Relaxed structures: amorphous SiO2/HfO2 with an oxide layer of 75% Th and 25% Ta

Each slab has the added oxide between SiO2 below and HfO2 above. Learned potentials melted, quenched and relaxed it. DFT then relaxed only its middle, for up to 12 steps.

A slab (Hf24O113Si24Ta2Th6), relaxed in r2SCAN:
169
Lattice="10.5 0 0 0 10.5 0 0 0 30" pbc="T T F"
O 9.397 2.346 5.327
O 8.346 4.826 5.334
O 0.727 4.237 5.361
Si 9.644 3.925 5.729
O 1.41 1.772 5.797
O 10.32 10.194 5.818
O 6.551 6.678 5.941
O 3.377 3.662 6.004
Si 10.37 1.303 6.113
Si 1.814 3.294 6.207
O 2.364 9.515 6.322
Si 7.235 5.285 6.451
O 4.699 8.564 6.546
O 6.019 4.172 6.596
Si 0.819 9.331 6.773
O 4.219 6.012 6.865
Si 5.361 7.169 6.933
Si 4.443 4.417 6.988
O 0.429 7.787 7.101
O 9.6 4.135 7.316
Si 3.451 9.07 7.45
O 9.992 1.498 7.695
O 1.483 3.366 7.805
O 7.773 5.666 7.96
O 2.749 7.837 8.288
O 0.869 9.965 8.273
Si 0.24 4.218 8.434
Si 1.226 7.245 8.45
O 4.112 3.984 8.513
O 0.948 5.666 8.546
O 5.928 7.349 8.46
O 4.053 10.207 8.453
Si 10.428 0.563 8.948
Si 7.073 6.46 9.17
O 8.81 0.228 9.272
O 7.554 2.607 9.519
O 0.46 7.889 9.694
Si 4.512 0.44 9.832
O 3.709 1.856 9.775
O 6.148 0.458 9.919
O 10.203 3.792 9.899
Si 4.11 3.393 10.042
O 6.436 5.232 9.987
Si 7.669 1.051 10.103
O 8.082 7.282 10.109
O 0.454 0.16 10.508
Si 6.929 3.768 10.472
O 5.492 3.207 10.928
Si 0.525 8.969 10.857
O 3.19 4.283 11.056
O 3.927 10.259 11.155
Si 9.698 4.31 11.387
O 8.283 1.121 11.611
O 8.077 4.079 11.581
O 9.88 5.919 11.556
Si 8.836 7.205 11.565
O 1.904 8.729 11.611
O 9.701 8.609 11.723
Si 2.824 9.894 12.285
O 10.45 3.421 12.493
Si 3.434 4.609 12.666
O 1.84 0.555 12.812
O 7.791 7.028 12.752
Th 10.129 1.095 12.875
O 4.606 5.693 13.035
O 3.872 3.176 13.33
O 3.793 9.076 13.338
O 2.11 5.244 13.379
O 6.323 9.571 13.857
Th 6.624 5.842 14.226
O 9.346 9.789 14.275
O 4.513 0.865 14.367
O 1.532 8.705 14.403
Si 4.814 9.784 14.398
Si 4.739 2.456 14.483
O 6.301 2.969 14.495
O 9.345 2.232 14.69
Th 2.907 7.027 14.836
O 8.321 4.514 14.905
Th 0.181 4.622 14.929
O 10.376 6.764 15.187
Ta 7.735 9.537 15.168
O 7.137 7.711 15.584
O 4.962 6.274 15.744
O 7.194 0.749 15.818
Ta 7.823 2.687 15.754
Hf 0.283 8.646 15.839
O 4.54 8.937 15.752
O 4.234 2.902 15.93
O 1.093 2.528 15.976
O 2.094 5.114 16.122
O 1.765 7.781 16.846
O 8.87 9.232 16.781
O 0.918 0.047 16.856
Si 0.251 1.528 16.959
O 9.152 1.602 17.18
Hf 2.808 2.924 17.181
O 7.541 3.828 17.228
Hf 5.562 7.628 17.169
O 10.155 4.789 17.335
O 6.306 9.437 17.939
Th 1.543 6.017 18.236
O 3.252 4.405 18.347
Hf 8.246 10.365 18.338
O 3.528 1.545 18.421
O 0.862 2.046 18.411
Hf 8.554 5.231 18.405
O 6.995 6.685 18.424
O 4.066 7.183 18.418
O 6.858 1.318 18.735
O 10.018 6.956 18.802
O 3.403 9.629 18.929
Hf 1.654 0.065 19.087
O 10.159 10.035 19.101
Hf 5.082 0.245 19.154
O 8.818 3.843 19.792
O 5.879 4.076 19.924
O 8.107 9.132 19.975
O 1.386 4.026 20.234
Hf 3.537 8.004 20.236
O 1.508 8.754 20.2
Hf 7.07 2.587 20.301
Hf 0.039 2.666 20.314
Hf 6.785 7.612 20.308
Hf 9.992 8.289 20.272
O 5.332 9.108 20.432
Th 3.758 4.203 20.466
O 2.362 6.315 20.504
O 1.499 1.184 20.754
O 5.305 1.444 20.78
O 8.784 1.464 20.797
O 8.572 6.713 20.84
O 5.095 6.515 20.865
O 3.452 2.601 22.428
O 6.952 2.603 22.428
O 10.446 2.605 22.43
O 3.451 7.853 22.44
O 6.953 7.855 22.441
O 10.445 7.857 22.442
O 3.454 0.074 22.625
O 6.955 0.075 22.628
O 10.453 0.077 22.628
O 3.454 5.328 22.631
O 6.956 5.328 22.633
O 10.454 5.33 22.636
Hf 1.704 1.191 22.911
Hf 5.205 1.19 22.911
Hf 8.703 1.193 22.914
Hf 1.704 6.443 22.925
Hf 5.206 6.442 22.925
Hf 8.704 6.446 22.928
Hf 3.454 3.853 24.014
Hf 6.955 3.852 24.016
Hf 10.454 3.854 24.017
Hf 3.454 9.108 24.02
Hf 6.954 9.108 24.023
Hf 10.453 9.11 24.024
O 1.703 2.56 24.382
O 5.204 2.559 24.383
O 8.702 2.56 24.388
O 1.707 5 24.448
O 5.204 4.999 24.447
O 8.706 5.001 24.449
O 1.701 7.814 24.395
O 5.203 7.813 24.397
O 8.701 7.814 24.403
O 1.705 10.255 24.442
O 5.203 10.255 24.443
O 8.704 10.257 24.445

A slab (Hf24O113Si24Ta2Th6), relaxed in r2SCAN:
169
Lattice="10.5 0 0 0 10.5 0 0 0 30" pbc="T T F"
O 9.19 0.723 5.309
O 6.332 1.3 5.288
O 3.861 0.31 5.452
O 1.359 10.039 5.535
O 3.289 8.157 5.715
O 3.444 5.372 5.868
Si 7.74 1.018 6.062
Si 4.929 1.329 6.142
Si 2.856 9.693 6.098
Si 10.483 0.13 6.18
O 4.402 2.863 6.222
Si 3.821 6.833 6.494
O 5.456 6.79 6.511
Si 3.469 4.04 6.817
O 7.414 4.981 6.781
O 7.447 10.14 6.844
O 1.947 3.514 6.867
O 8.003 7.577 6.877
O 7.867 2.301 7.049
O 9.841 3.925 7.015
O 0.426 1.409 7.05
O 9.927 9.384 7.053
Si 6.879 6.454 7.206
Si 0.567 2.962 7.441
Si 8.284 3.799 7.477
Si 8.409 9.022 7.482
O 5.157 0.792 7.676
O 3.045 9.826 7.728
O 3.082 6.84 7.972
O 3.98 4.497 8.322
O 5.314 8.679 8.496
Si 4.472 10.071 8.501
O 6.716 6.516 8.825
O 0.556 2.949 9.059
O 8.104 3.951 9.069
Si 3.332 5.738 9.117
O 8.279 9.181 9.074
Si 5.636 7.464 9.587
O 5.796 2.447 9.75
O 8.336 1.373 9.77
O 2.07 5.069 9.856
O 4.269 0.205 9.974
Si 7.434 2.75 10.027
Si 1.687 3.482 10.137
O 4.401 6.479 10.059
O 3.066 2.562 10.159
Si 8.46 10.299 10.295
Si 4.486 1.755 10.446
O 6.091 8.094 10.974
O 9.892 9.858 10.999
O 7.354 3.353 11.507
O 7.351 10.292 11.451
O 1.061 3.56 11.63
O 4.753 1.703 12.071
Si 0.113 9.742 12.449
O 1.417 0.168 12.514
Si 6.104 7.695 12.543
Th 5.679 4.122 12.82
O 5.356 6.293 12.755
O 3.315 3.878 12.915
O 7.709 7.406 12.886
Si 1.724 4.159 13.01
O 0.501 8.224 13.041
O 1.279 5.695 13.306
Th 6.792 0.405 13.469
O 9.454 10.237 13.531
O 5.664 8.884 13.558
Th 2.896 1.33 13.707
O 7.131 2.608 14.042
Si 0.58 6.946 14.039
O 1.246 3.114 14.166
O 7.425 5.111 14.237
Si 7.986 6.621 14.253
O 9.59 6.487 14.555
O 4.952 1.022 14.718
O 2.676 9.832 14.877
O 5.144 3.856 15.18
Si 9.502 10.395 15.179
O 7.982 0.216 15.487
O 0.377 0.713 15.535
O 1.28 7.273 15.517
O 7.476 7.508 15.536
Ta 7.516 3.55 15.661
O 10.006 8.998 15.921
O 2.939 1.982 16.045
O 9.278 3.199 15.989
O 2.706 4.877 16.005
O 4.725 6.404 15.954
Si 4.337 4.863 16.143
Ta 1.514 9.305 16.141
Th 0.989 2.911 16.485
Th 5.489 8.32 16.641
Hf 4.839 1.649 16.655
O 6.674 2.416 16.88
O 7.408 5.154 16.867
Th 9.065 7.106 17.214
O 2.884 8.241 17.168
O 5.054 10.322 17.207
O 0.035 5.231 17.439
Hf 1.942 6.132 17.446
O 4.777 4.321 17.673
O 1.521 10.311 17.742
O 2.168 4.227 18.335
O 7.814 8.658 18.273
O 0.617 7.687 18.548
O 5.69 6.99 18.563
O 0.181 2.447 18.714
Hf 6.536 5.109 18.683
O 4.164 1.904 18.862
O 8.433 5.926 19.116
O 2.957 6.608 19.112
Hf 2.382 9.061 19.075
O 7.677 3.442 19.235
Hf 9.647 4.198 19.214
Hf 3.588 3.758 19.53
O 4.247 9.272 19.652
O 6.433 0.22 20.16
O 5.021 5.118 20.213
Hf 7.765 9.141 20.157
O 2.198 0.258 20.293
O 9.137 0.365 20.262
O 0.372 5.154 20.345
Hf 4.538 7.123 20.299
Hf 0.542 1.44 20.42
Hf 4.41 0.771 20.481
Hf 7.613 1.868 20.502
Hf 0.506 7.034 20.535
O 2.379 2.831 20.877
O 9.399 8.139 20.934
O 5.725 2.499 20.973
O 9.484 2.873 20.961
O 2.235 8.047 20.957
O 6.171 8.113 20.984
O 0.657 1.551 22.592
O 4.153 1.552 22.594
O 7.655 1.551 22.593
O 0.657 6.802 22.596
O 4.154 6.801 22.597
O 7.652 6.803 22.597
O 0.654 4.073 22.785
O 4.155 4.073 22.79
O 7.655 4.073 22.788
O 0.654 9.323 22.787
O 4.157 9.325 22.786
O 7.653 9.323 22.791
Hf 2.404 2.955 23.078
Hf 5.904 2.956 23.078
Hf 9.404 2.955 23.077
Hf 2.405 8.206 23.08
Hf 5.903 8.204 23.083
Hf 9.404 8.205 23.082
Hf 0.655 0.29 24.174
Hf 4.156 0.29 24.175
Hf 7.655 0.289 24.176
Hf 0.655 5.539 24.175
Hf 4.154 5.539 24.178
Hf 7.655 5.539 24.176
O 5.905 1.573 24.545
O 9.404 1.575 24.546
O 2.403 1.579 24.55
O 2.402 4.388 24.604
O 5.905 4.384 24.607
O 9.405 4.386 24.605
O 2.404 6.83 24.553
O 5.901 6.824 24.553
O 9.405 6.826 24.55
O 2.406 9.639 24.603
O 5.904 9.633 24.612
O 9.405 9.636 24.608

A slab (Hf24O113Si24Ta2Th6), relaxed in r2SCAN:
169
Lattice="10.5 0 0 0 10.5 0 0 0 30" pbc="T T F"
O 3.067 4.83 5.365
O 4.667 7.1 5.434
O 5.625 4.54 5.485
O 2.52 8.545 5.561
O 5.421 1.825 5.746
O 1.335 2.779 5.775
O 0.708 10.421 5.818
Si 4.436 5.567 5.879
O 0.04 7.7 5.895
O 4.965 9.688 5.878
O 9.241 5.176 6.006
O 7.597 3.036 6.244
Si 4.02 8.399 6.17
O 3.071 0.876 6.266
Si 1.106 8.886 6.278
Si 1.522 1.25 6.38
Si 5.995 3.208 6.35
Si 2.011 4.146 6.407
Si 4.64 0.647 6.512
Si 10.241 6.297 6.673
O 1.077 5.396 6.861
Si 8.636 4.002 6.975
O 4.352 5.691 7.5
O 9.753 3.099 7.716
O 2.792 3.655 7.76
O 3.855 8.33 7.799
O 1.115 1.322 7.926
O 5.402 3.393 7.874
O 1.316 8.785 7.904
O 5.012 0.699 8.096
O 7.817 4.798 8.131
O 9.558 6.74 8.092
Si 4.153 4.334 8.359
Si 10.461 2.067 8.734
Si 2.661 8.774 8.822
Si 8.626 5.834 9.061
O 9.505 0.832 9.201
O 3.078 10.24 9.431
Si 4.61 0.271 9.585
O 3.882 4.606 9.905
O 7.459 6.582 9.879
O 0.449 2.857 10.08
O 9.549 5.01 10.075
O 5.577 9.615 10.127
O 2.498 7.942 10.214
O 8.191 9.332 10.245
O 0.28 9.107 10.323
Si 9.559 10.182 10.351
O 4.758 1.502 10.641
Si 10.201 3.923 11.057
Si 6.824 9.358 11.133
Si 1.497 8.686 11.281
Si 6.878 6.454 11.393
Si 4.144 4.837 11.482
O 5.594 5.492 11.567
O 9.822 0.392 11.76
O 6.487 7.943 11.837
O 0.69 4.853 11.987
Si 4.82 1.99 12.18
O 9.257 3.263 12.189
O 4.003 3.403 12.219
O 2.037 9.948 12.174
O 3.095 5.803 12.264
O 8 5.833 12.331
O 7.016 10.448 12.277
O 1.106 7.545 12.383
Si 1.569 5.992 12.733
O 6.193 2.333 12.973
O 4.03 0.907 13.165
Th 8.57 1.168 13.293
Si 2.62 0.144 13.517
Th 9.114 5.116 13.968
O 1.674 1.284 14.281
O 1.084 5.937 14.273
O 9.184 7.156 14.556
O 2.779 9.495 14.653
O 9.54 9.933 14.914
O 9.279 2.901 15.006
O 7.305 1 15.177
O 6.968 4.459 15.243
Th 0.423 8.151 15.2
Th 5.676 2.481 15.27
O 3.534 2.813 15.365
Si 2.174 2.051 15.659
O 5.995 8.913 16.052
O 1.159 3.179 16.258
O 9.138 5.033 16.574
Th 4.041 9.423 16.648
Th 7.908 9.836 16.562
Ta 9.84 3.174 16.724
O 2.368 0.979 16.902
O 2.296 7.761 16.936
O 5.423 0.906 17.012
Ta 7.176 4.836 17.094
O 9.477 8.093 17.063
O 9.486 1.404 17.24
O 6.04 6.273 17.178
O 6.066 3.361 17.537
O 8.549 3.441 18.425
O 4.257 8.2 18.683
O 7.415 8.376 18.714
O 0.586 5.708 18.8
Hf 2.34 7.014 18.78
Hf 9.398 7.184 18.833
O 3.957 0.185 18.87
Hf 2.22 1.361 18.948
Hf 5.579 1.62 18.917
O 7.695 5.774 18.941
O 0.482 0.278 19.031
O 7.546 0.64 18.954
O 4.067 5.714 19.002
O 0.667 8.152 18.961
O 0.787 2.838 19.138
Hf 5.857 6.954 19.141
Hf 9.408 1.631 19.341
O 3.71 2.713 19.372
O 6.094 3.178 20.213
Hf 7.755 4.313 20.417
Hf 4.253 4.361 20.412
Hf 0.478 4.453 20.379
Hf 7.508 9.583 20.401
O 9.241 8.393 20.479
Hf 0.597 9.406 20.484
Hf 4.106 9.425 20.468
O 2.454 8.231 20.558
O 5.841 8.345 20.72
O 5.741 0.417 20.795
O 9.316 3.076 20.802
O 9.286 0.337 20.937
O 2.323 0.379 20.856
O 2.335 5.168 20.87
O 5.908 5.634 20.855
O 9.386 5.668 20.875
O 0.591 9.694 22.549
O 7.591 9.693 22.548
O 0.592 4.444 22.551
O 4.089 4.442 22.552
O 7.589 4.443 22.55
O 4.09 9.693 22.55
O 0.592 1.721 22.744
O 4.092 1.72 22.745
O 7.591 1.72 22.743
O 0.592 6.971 22.744
O 4.091 6.969 22.747
O 7.592 6.97 22.743
Hf 2.341 0.608 23.034
Hf 5.84 0.607 23.033
Hf 9.341 0.608 23.032
Hf 2.34 5.856 23.036
Hf 5.841 5.856 23.035
Hf 9.342 5.857 23.035
Hf 0.592 3.192 24.133
Hf 4.091 3.192 24.135
Hf 7.591 3.192 24.134
Hf 0.592 8.444 24.134
Hf 4.092 8.443 24.135
Hf 7.592 8.443 24.131
O 2.338 4.487 24.51
O 5.841 4.488 24.51
O 9.341 4.486 24.507
O 2.339 9.738 24.508
O 5.842 9.738 24.507
O 9.339 9.737 24.505
O 2.342 2.045 24.558
O 5.841 2.047 24.558
O 9.341 2.045 24.557
O 2.341 7.296 24.56
O 5.843 7.298 24.557
O 9.341 7.296 24.559

A slab (Hf24O113Si24Ta2Th6), relaxed in r2SCAN:
169
Lattice="10.5 0 0 0 10.5 0 0 0 30" pbc="T T F"
O 4.816 9.271 5.348
O 5.303 1.534 5.474
O 2.946 6.941 5.571
O 7.318 10.379 5.559
O 1.127 8.597 5.662
O 5.71 4.229 5.775
Si 5.718 0.02 5.921
O 1.994 0.681 5.991
O 0.053 6.23 6.138
O 5.503 6.865 6.056
Si 4.252 7.87 6.064
O 3.381 3.003 6.322
O 7.854 5.862 6.274
Si 1.434 7.113 6.257
O 9.991 10.393 6.265
O 0.699 2.908 6.431
Si 5.011 2.874 6.356
O 8.59 2.023 6.549
Si 1.025 9.971 6.49
Si 8.499 0.38 6.571
Si 6.28 5.552 6.562
Si 2.096 2.129 6.747
Si 9.253 5.872 7.106
Si 9.8 2.844 7.278
O 5.594 0.103 7.545
O 3.852 8.416 7.53
O 9.397 4.352 7.645
O 5.571 2.79 7.901
O 1.685 7.072 7.876
O 1.512 9.627 8.02
O 8.112 10.235 8.014
O 6.005 5.307 8.163
O 2.183 1.842 8.352
O 9.069 6.907 8.369
Si 2.499 8.381 8.412
O 10.091 1.973 8.615
Si 6.66 10.375 8.726
Si 5.738 3.947 9.039
O 5.93 9.14 9.436
Si 0.975 1.681 9.482
O 6.861 0.998 9.89
O 4.417 3.848 9.919
Si 8.788 7.363 9.899
O 2.85 8.226 9.964
O 9.346 8.88 9.994
O 7.034 3.841 10.054
O 0.751 0.231 10.202
O 7.248 7.361 10.467
O 1.266 2.655 10.745
Si 6.215 8.536 10.89
O 9.468 6.399 10.988
Si 10.092 9.927 10.976
O 3.562 5.855 11.133
Si 3.384 7.435 11.277
Si 7.421 0.75 11.394
Si 4.204 4.418 11.421
O 9.017 0.543 11.495
O 4.883 7.996 11.617
Si 7.081 3.833 11.682
O 6.738 9.797 11.829
O 7.171 2.212 12.165
O 3.289 3.431 12.248
O 5.663 4.465 12.165
O 0.097 9.058 12.23
Si 1.859 2.647 12.285
O 8.298 4.619 12.435
O 2.255 7.606 12.386
Si 8.929 6.2 12.542
O 2.233 1.12 12.771
Si 0.823 7.882 13.062
O 7.868 7.169 13.233
O 0.955 3.451 13.327
O 10.402 6.534 13.29
O 4.138 9.23 14.123
Ta 3.141 0.281 14.277
O 7.405 0.076 14.397
O 1.222 8.552 14.493
Th 8.146 2.104 14.737
Th 6.436 8.601 14.65
O 4.425 1.429 14.759
O 10.367 1.664 15.085
O 2.551 6.03 15.241
Th 0.948 4.048 15.494
O 9.199 4.26 15.65
O 6.309 6.539 15.793
O 2.205 0.453 15.888
Ta 1.768 7.553 16.047
O 6.623 2.825 16.083
O 3.077 3.586 16.281
O 0.334 6.428 16.434
O 8.173 8.528 16.379
O 5.702 9.486 16.706
Hf 0.204 0.719 16.761
O 8.541 1.137 16.82
Th 4.452 5.507 16.85
Th 8.504 6.229 16.789
O 3.405 7.726 17.043
Th 4.197 1.818 17.141
O 0.93 9.018 17.249
O 0.861 2.393 17.484
Hf 7.472 9.966 17.599
Hf 7.373 2.882 18.019
O 5.267 3.82 18.072
O 6.258 1.163 18.246
O 7.528 4.907 18.24
Hf 4.628 8.653 18.526
O 3.441 10.434 18.483
O 10.284 4.786 18.582
O 2.632 5.266 18.614
O 9.607 10.313 18.631
O 5.347 6.607 18.691
O 9.222 7.391 18.9
Hf 1.406 3.659 19.123
Hf 0.276 8.688 19.093
O 3.162 2.423 19.159
O 6.418 9.389 19.232
O 8.898 2.379 19.252
Hf 6.131 4.93 19.904
O 3.382 8.107 19.942
O 6.462 2.896 20.067
Hf 2.7 0.801 20.222
Hf 9.787 5.851 20.183
Hf 9.76 1.066 20.335
O 0.878 7.234 20.287
Hf 6.285 0.874 20.357
O 1.001 2.117 20.399
Hf 2.778 6.311 20.367
O 0.945 10.084 20.553
O 1.083 4.831 20.831
O 7.966 5.186 20.821
O 4.505 0.137 20.874
O 8.035 0.097 20.889
O 4.379 5.073 20.861
O 2.736 1.028 22.48
O 6.232 1.024 22.482
O 9.736 1.024 22.486
O 2.738 6.278 22.488
O 6.234 6.274 22.491
O 9.733 6.274 22.491
O 9.737 3.747 22.681
O 2.731 3.751 22.683
O 6.232 3.75 22.682
O 2.732 9.002 22.686
O 6.235 8.997 22.681
O 9.733 8.998 22.677
Hf 0.984 4.862 22.975
Hf 4.482 4.864 22.976
Hf 7.986 4.864 22.973
Hf 0.982 10.114 22.967
Hf 4.485 10.112 22.968
Hf 7.983 10.113 22.967
Hf 2.733 2.275 24.067
Hf 6.232 2.277 24.066
Hf 9.734 2.277 24.068
Hf 2.733 7.528 24.072
Hf 6.235 7.526 24.072
Hf 9.734 7.53 24.07
O 0.991 0.982 24.44
O 4.485 0.982 24.44
O 7.977 0.985 24.438
O 0.99 6.234 24.444
O 4.484 6.231 24.45
O 7.986 6.234 24.446
O 0.982 3.422 24.5
O 4.479 3.422 24.496
O 7.985 3.424 24.493
O 0.979 8.675 24.494
O 4.485 8.672 24.494
O 7.984 8.675 24.494

A slab (Hf24O113Si24Ta2Th6), relaxed in r2SCAN:
169
Lattice="10.5 0 0 0 10.5 0 0 0 30" pbc="T T F"
O 3.835 1.949 5.394
O 5.42 7.312 5.393
O 4.566 9.791 5.476
O 4.214 4.76 5.641
O 7.179 9.641 5.554
O 2.009 0.063 5.827
O 2.869 7.014 5.932
O 0.617 8.298 5.884
O 9.753 10.49 5.886
Si 3.579 0.453 6.037
O 0.619 5.64 6.02
Si 5.799 8.831 5.959
Si 4.319 6.324 6.136
O 7.817 1.751 6.243
Si 3.627 3.347 6.24
Si 8.202 0.136 6.366
O 2.006 3.444 6.418
Si 0.658 9.84 6.382
O 9.778 3.491 6.528
Si 1.352 7.005 6.48
Si 0.667 4.243 6.85
Si 8.435 2.931 7.228
O 3.978 0.544 7.615
O 4.425 3.103 7.636
O 5.976 8.555 7.552
O 4.625 6.351 7.739
O 7.401 4.099 7.751
O 0.725 9.852 7.991
O 8.092 10.269 7.961
O 1.272 7.04 8.114
O 0.771 4.534 8.449
Si 4.677 1.736 8.474
O 8.822 2.155 8.595
Si 5.634 7.336 8.565
O 6.238 1.427 8.798
Si 1.036 8.508 8.906
Si 7.788 0.97 9.009
O 6.863 6.361 9.015
Si 7.402 4.852 9.223
O 2.468 8.766 9.628
O 3.754 1.767 9.804
O 8.916 4.654 9.787
Si 0.071 4.668 9.933
O 5.009 7.971 9.883
O 10.296 8.483 9.921
O 6.293 4.303 10.294
O 8.02 0.525 10.533
O 0.315 6.113 10.598
Si 3.704 8.546 10.6
Si 3.269 0.89 11.046
O 0.822 3.681 10.981
O 1.694 0.551 11.186
Si 10.069 7.43 11.15
O 4.14 10.019 11.205
O 3.832 4.386 11.495
Si 5.416 4.585 11.642
O 8.518 7.336 11.603
O 3.39 7.586 11.842
Si 8.378 0.575 12.117
O 5.613 6.089 12.341
O 9.898 0.083 12.378
O 3.629 1.761 12.365
Hf 2.286 3.424 12.351
O 0.386 7.892 12.448
O 8.232 2.112 12.624
Si 0.951 0.437 12.676
O 6.019 3.55 12.712
O 7.356 10.098 12.928
Si 4.476 7.114 12.966
O 1.074 1.944 13.306
O 5.367 8.391 13.43
Si 7.231 2.95 13.579
Th 7.798 7.833 13.612
O 1.728 9.962 13.715
Th 4.938 0.225 13.833
O 3.544 6.588 14.146
O 2.448 4.069 14.177
O 7.996 4.154 14.331
O 9.645 6.193 14.286
Th 1.062 7.785 14.491
O 6.472 1.923 14.575
O 9.347 8.773 14.965
Si 9.271 4.858 15.128
O 3.709 1.359 15.291
O 10.403 3.791 15.437
Th 1.404 2.195 15.677
Hf 3.317 5.205 15.7
O 6.605 7.137 15.672
O 5.341 4.6 15.82
O 5.722 10.173 15.809
O 10.124 0.749 16.074
O 1.753 6.381 16.078
O 8.555 5.375 16.523
O 3.829 8.176 16.739
Ta 9.659 9.613 16.727
Th 5.468 2.087 16.751
O 2.728 3.588 16.769
Ta 6.69 5.488 16.832
O 0.776 8.623 16.811
Hf 5.735 8.567 16.944
O 7.83 9.162 17.352
O 3.526 5.692 17.783
O 6.731 3.896 17.918
Hf 2.373 7.467 17.905
O 7.105 1.366 18.167
O 6.111 6.581 18.266
O 4.256 2.213 18.49
O 1.018 2.717 18.482
O 9.874 10.11 18.623
Hf 2.265 4.328 18.74
O 1.007 5.977 18.684
O 5.419 9.522 18.762
O 2.241 9.21 19.129
Th 7.643 10.034 19.485
Hf 7.45 2.944 19.598
O 9.062 4.184 19.837
O 3.583 7.258 19.775
O 9.264 7.892 19.908
O 8.783 1.508 20.119
Hf 5.083 5.995 20.117
Hf 0.51 9.393 20.122
Hf 0.004 2.551 20.177
O 3.705 4.273 20.158
Hf 10.182 6.134 20.216
Hf 4.163 9.179 20.274
Hf 4.364 2.206 20.435
O 6.225 1.214 20.636
O 3.522 0.526 20.683
O 6.258 4.225 20.666
O 1.034 4.286 20.699
O 5.955 7.796 20.748
O 0.874 0.777 20.761
O 1.071 7.577 20.828
O 4.996 2.534 22.358
O 10.251 2.518 22.359
O 4.999 6.024 22.358
O 10.254 6.021 22.36
O 4.998 9.522 22.351
O 10.248 9.527 22.354
O 7.53 6.022 22.547
O 2.275 9.527 22.546
O 2.275 2.528 22.557
O 7.524 2.528 22.552
O 2.278 6.025 22.554
O 7.521 9.523 22.557
Hf 1.159 0.776 22.84
Hf 6.412 0.776 22.839
Hf 1.162 4.276 22.845
Hf 6.408 4.277 22.843
Hf 1.162 7.777 22.837
Hf 6.411 7.771 22.839
Hf 3.746 2.528 23.944
Hf 8.996 2.523 23.941
Hf 3.747 6.027 23.943
Hf 8.995 6.022 23.941
Hf 3.745 9.526 23.934
Hf 8.998 9.523 23.939
O 5.038 0.778 24.306
O 10.289 0.771 24.313
O 5.04 4.279 24.317
O 10.289 4.272 24.315
O 5.039 7.777 24.31
O 10.289 7.778 24.307
O 2.599 0.774 24.365
O 7.849 0.777 24.367
O 2.598 4.279 24.374
O 7.848 4.276 24.369
O 2.599 7.78 24.364
O 7.849 7.769 24.367
